Relaxed structures: Pm-3m ZrRu(110) on Pm-3m HfRu(110)

1 cell of ZrRu(110) on 1 of HfRu(110), with [001] along [001]; the film is strained by −1.1% and −1.1% in the plane and +1.0% along its normal. The learned potential PET-MAD placed the film on the substrate, for up to three pairs of terminations. DFT then relaxed up to 6 Å on each side of the interface, with the rest of the substrate held and the rest of the film rigid, and the same atoms of each slab alone.

The interface (6 Hf, 11 Ru and 5 Zr atoms), relaxed in r2SCAN+rVV10:
22
Lattice="3.2194 0 0 0 4.553 0 0 0 38.4" pbc="T T F"
Hf 0.005 2.275 7.646
Ru 1.615 4.545 7.869
Hf 0.004 4.551 9.937
Ru 1.61 2.274 9.986
Ru 1.61 0 12.271
Hf 0 2.277 12.271
Hf 3.218 0.001 14.535
Ru 1.609 2.278 14.546
Ru 1.607 0.003 16.815
Hf 3.217 2.279 16.825
Hf 3.216 0.004 19.101
Ru 1.607 2.281 19.08
Ru 1.606 0.005 21.377
Zr 3.216 2.282 21.391
Zr 3.216 0.006 23.705
Ru 1.606 2.282 23.7
Ru 1.605 0.006 26.007
Zr 3.215 2.282 26.007
Ru 1.605 2.28 28.345
Zr 0.001 0.006 28.367
Ru 1.612 0.003 30.453
Zr 0.002 2.282 30.717

The slab of Pm-3m HfRu(110) alone (6 Hf and 6 Ru atoms), relaxed in r2SCAN+rVV10:
12
Lattice="3.2194 0 0 0 4.553 0 0 0 25.6" pbc="T T F"
Hf 0.005 2.275 7.038
Ru 1.615 4.545 7.262
Hf 0.004 4.551 9.33
Ru 1.61 2.274 9.379
Ru 1.61 0 11.664
Hf 0 2.277 11.664
Hf 0 0.001 13.934
Ru 1.61 2.277 13.918
Ru 1.61 0.001 16.194
Hf 0 2.277 16.233
Ru 1.61 2.276 18.319
Hf 0 0 18.497

The strained slab of Pm-3m ZrRu(110) alone (5 Ru and 5 Zr atoms), relaxed in r2SCAN+rVV10:
10
Lattice="3.2194 0 0 0 4.553 0 0 0 23.04" pbc="T T F"
Zr 3.212 2.284 6.845
Ru 1.602 0.011 7.072
Zr 3.212 0.008 9.189
Ru 1.602 2.285 9.212
Ru 1.602 0.008 11.519
Zr 3.212 2.285 11.519
Zr 3.217 0.008 13.88
Ru 1.602 2.283 13.857
Ru 1.609 0.005 15.966
Zr 3.218 2.285 16.23
